Relaxed point defects in V2Mo2C3 (C2/m)

Each is one defect in a periodic cell, named by the atoms that it adds and removes. Nearby atoms may have rearranged, and its site needn't be the most stable one. Unless it was free, the lattice is the bulk crystal's, which may come from another functional.

Hf in place of one V atom (C30HfMo20V19), relaxed in r2SCAN:
70
Lattice="-9.7549 0 -0.0154 -4.0446 7.4287 -5.1137 -4.0446 -7.4287 -5.1137" pbc="T T T"
Hf -14.252 0.002 -9.556
C -15.679 -1.553 -8.977
C -10.708 0.002 -9.007
C -15.679 1.557 -8.977
Mo -11.978 -1.502 -8.35
Mo -7.204 0.002 -8.319
Mo -11.978 1.505 -8.349
Mo -14.733 -4.453 -7.019
Mo -9.859 -2.965 -7.007
Mo -14.757 -1.499 -6.993
Mo -9.855 0.002 -7.012
Mo -14.757 1.503 -6.993
Mo -9.859 2.969 -7.008
Mo -14.733 4.457 -7.019
C -11.158 -4.446 -6.353
C -11.16 -1.479 -6.356
C -11.16 1.483 -6.356
C -11.158 4.45 -6.353
C -6.284 -2.97 -6.348
C -6.288 0.002 -6.343
C -6.284 2.974 -6.348
V -12.47 -5.929 -5.7
V -7.563 -4.433 -5.685
V -12.46 -2.965 -5.698
V -7.584 -1.481 -5.681
V -12.456 0.002 -5.691
V -7.584 1.485 -5.681
V -12.46 2.969 -5.699
V -7.563 4.437 -5.685
V -12.47 5.933 -5.7
C -8.861 -5.87 -5.161
C -8.861 5.874 -5.161
C -13.8 -4.445 -5.132
C -8.916 -2.961 -5.118
C -13.795 -1.477 -5.126
C -8.926 0.002 -5.125
C -13.795 1.481 -5.126
C -8.916 2.965 -5.118
C -13.8 4.449 -5.132
V -5.375 -5.939 -4.552
V -10.263 -4.416 -4.55
V -10.263 -1.482 -4.558
V -10.263 1.486 -4.558
V -10.264 4.42 -4.55
V -5.375 5.944 -4.552
V -5.379 -2.969 -4.544
V -5.382 0.002 -4.548
V -5.379 2.973 -4.544
C -6.66 -4.439 -3.89
C -11.564 -2.962 -3.894
C -6.682 -1.483 -3.885
C -11.555 0.002 -3.898
C -6.682 1.487 -3.885
C -11.564 2.966 -3.894
C -6.66 4.443 -3.89
Mo -3.143 -4.424 -3.21
Mo -7.974 -2.967 -3.227
Mo -3.101 -1.481 -3.228
Mo -7.978 0.002 -3.233
Mo -3.101 1.485 -3.228
Mo -7.974 2.971 -3.227
Mo -3.143 4.428 -3.21
Mo -5.807 -1.5 -1.913
Mo -10.683 0.002 -1.909
Mo -5.808 1.504 -1.913
C -7.124 0.002 -1.282
C -2.222 -1.488 -1.241
C -2.222 1.492 -1.241
V -3.493 0.002 -0.594
C -9.754 0.002 -0.022

Hf in place of one Mo atom (C30HfMo19V20), relaxed in r2SCAN:
70
Lattice="-9.7549 0 -0.0154 -4.0446 7.4287 -5.1137 -4.0446 -7.4287 -5.1137" pbc="T T T"
V -14.306 0 -9.674
C -15.586 -1.497 -9.011
C -10.732 0 -9.005
C -15.586 1.497 -9.011
Mo -12.027 -1.492 -8.35
Hf -7.243 0 -8.28
Mo -12.027 1.492 -8.35
Mo -14.733 -4.462 -7.024
Mo -9.859 -2.977 -7.009
Mo -14.717 -1.505 -7.014
Mo -9.919 0 -6.985
Mo -14.717 1.505 -7.014
Mo -9.859 2.977 -7.009
Mo -14.733 4.462 -7.024
C -11.154 -4.453 -6.353
C -11.168 -1.504 -6.354
C -11.168 1.504 -6.354
C -11.154 4.453 -6.353
C -6.28 -2.974 -6.35
C -6.232 0 -6.31
C -6.28 2.974 -6.35
V -12.459 -5.938 -5.707
V -7.587 -4.452 -5.687
V -12.464 -2.969 -5.696
V -7.568 -1.487 -5.654
V -12.457 0 -5.703
V -7.568 1.487 -5.654
V -12.464 2.969 -5.696
V -7.587 4.452 -5.687
V -12.459 5.938 -5.707
C -8.922 -5.938 -5.121
C -4.048 -4.459 -5.113
C -8.913 -2.964 -5.124
C -4.041 -1.487 -5.109
C -8.927 0 -5.121
C -4.041 1.487 -5.109
C -8.913 2.964 -5.124
C -4.048 4.459 -5.113
C -8.922 5.938 -5.121
V -5.399 -5.943 -4.587
V -10.263 -4.452 -4.551
V -10.256 -1.489 -4.556
V -10.256 1.489 -4.556
V -10.263 4.452 -4.551
V -5.399 5.943 -4.587
V -5.382 -2.979 -4.55
V -5.367 0 -4.526
V -5.382 2.979 -4.55
C -6.684 -4.455 -3.887
C -11.562 -2.963 -3.896
C -6.673 -1.488 -3.872
C -11.567 0 -3.915
C -6.673 1.488 -3.872
C -11.562 2.963 -3.896
C -6.684 4.455 -3.887
Mo -3.099 -4.439 -3.224
Mo -7.984 -2.97 -3.225
Mo -3.109 -1.474 -3.226
Mo -7.985 0 -3.226
Mo -3.109 1.474 -3.226
Mo -7.984 2.97 -3.225
Mo -3.099 4.439 -3.224
Mo -5.816 -1.486 -1.897
Mo -10.703 0 -1.931
Mo -5.816 1.486 -1.897
C -2.249 -1.486 -1.248
C -7.114 0 -1.247
C -2.249 1.486 -1.248
V -3.547 0 -0.577
C -9.768 0 -0.077

Hf in place of one C atom (C29HfMo20V20), relaxed in r2SCAN:
70
Lattice="-9.7549 0 -0.0154 -4.0446 7.4287 -5.1137 -4.0446 -7.4287 -5.1137" pbc="T T T"
C -8.088 0.002 -10.197
V -14.325 0.002 -9.685
C -15.629 -1.473 -9.016
C -10.726 0.002 -9.025
C -15.629 1.477 -9.016
Mo -12.029 -1.495 -8.37
Mo -12.029 1.499 -8.37
Mo -7.178 0.002 -8.335
Mo -14.546 -1.71 -7.277
Mo -14.546 1.714 -7.277
Mo -9.919 -2.977 -7.07
Mo -9.92 2.981 -7.07
Mo -14.714 -4.45 -7.026
Mo -9.869 0.002 -7.043
Mo -14.714 4.454 -7.026
C -11.232 -4.427 -6.364
C -6.299 -2.964 -6.395
C -11.183 -1.481 -6.382
C -11.183 1.485 -6.382
C -6.299 2.967 -6.395
C -11.232 4.431 -6.364
V -7.788 -1.67 -5.756
V -7.788 1.674 -5.756
V -12.485 -5.93 -5.697
V -7.593 -4.469 -5.687
V -12.497 -2.954 -5.7
V -12.495 0.002 -5.679
Hf -5.836 0.002 -5.663
V -12.497 2.958 -5.7
V -7.593 4.473 -5.687
V -12.485 5.934 -5.697
C -8.919 0.002 -5.186
C -8.928 -5.952 -5.137
C -4.062 -4.438 -5.114
C -8.966 -3.018 -5.133
C -4.093 -1.42 -5.114
C -4.093 1.424 -5.114
C -8.966 3.022 -5.133
C -4.062 4.442 -5.114
C -8.928 5.956 -5.137
V -5.386 -5.926 -4.552
V -10.272 -4.42 -4.57
V -5.411 -2.913 -4.616
V -10.264 -1.486 -4.595
V -10.264 1.49 -4.595
V -5.411 2.917 -4.616
V -10.272 4.424 -4.57
V -5.386 5.93 -4.552
C -6.663 -1.44 -3.97
C -6.663 1.444 -3.97
C -6.695 -4.433 -3.911
C -11.535 -2.987 -3.924
C -11.496 0.002 -3.897
C -11.535 2.991 -3.924
C -6.695 4.437 -3.911
V -4.931 0.002 -3.536
Mo -7.97 0.002 -3.31
Mo -3.115 -4.458 -3.229
Mo -7.983 -2.95 -3.239
Mo -2.992 -1.498 -3.187
Mo -2.992 1.502 -3.187
Mo -7.984 2.954 -3.239
Mo -3.115 4.462 -3.229
Mo -10.664 0.002 -1.903
Mo -5.869 -1.503 -1.83
Mo -5.869 1.507 -1.83
C -2.221 -1.489 -1.229
C -7.175 0.002 -1.243
C -2.221 1.493 -1.229
V -3.541 0.002 -0.599
